Relaxed surfaces of Pd14Ge5IrTe6 (Cm)

Miller indices refer to the conventional cell with roughly a = 6.7 Å, b = 11.6 Å, c = 13.1 Å, beta = 101.9°. A slab's termination, or an adsorbate's site, needn't be the most stable one. Unless it was free, the lattice is the bulk crystal's, which may come from another functional.

A (001) slab (5 Ge, 1 Ir, 14 Pd and 6 Te atoms), relaxed in r2SCAN with the first 14 atoms held:
26
Lattice="6.7509 0 0 3.3668 5.8514 0 0 0 24.3314" pbc="T T F"
Pd 5.544 2.087 10.415
Pd 2.852 3.643 10.448
Pd 5.537 5.196 10.448
Ge 1.275 1.694 10.54
Ge 8.014 5.591 10.54
Pd 6.696 0.096 12.185
Pd 3.334 1.336 12.17
Ge 4.651 3.63 12.163
Pd 7.297 3.628 12.17
Ge 1.227 1.661 13.883
Pd 2.821 3.595 13.867
Pd 5.595 5.199 13.867
Ge 8.067 5.617 13.883
Pd 5.514 2.139 13.952
Te 1.257 1.699 7.171
Te 8.018 5.61 7.171
Te 4.643 3.644 8.303
Pd 6.709 0.073 8.791
Pd 3.314 1.359 8.792
Pd 7.287 3.657 8.792
Ir 6.724 0.046 15.518
Pd 3.3 1.381 15.598
Pd 7.275 3.68 15.598
Te 4.601 3.717 16.033
Te 1.192 1.656 17.167
Te 8.088 5.644 17.167
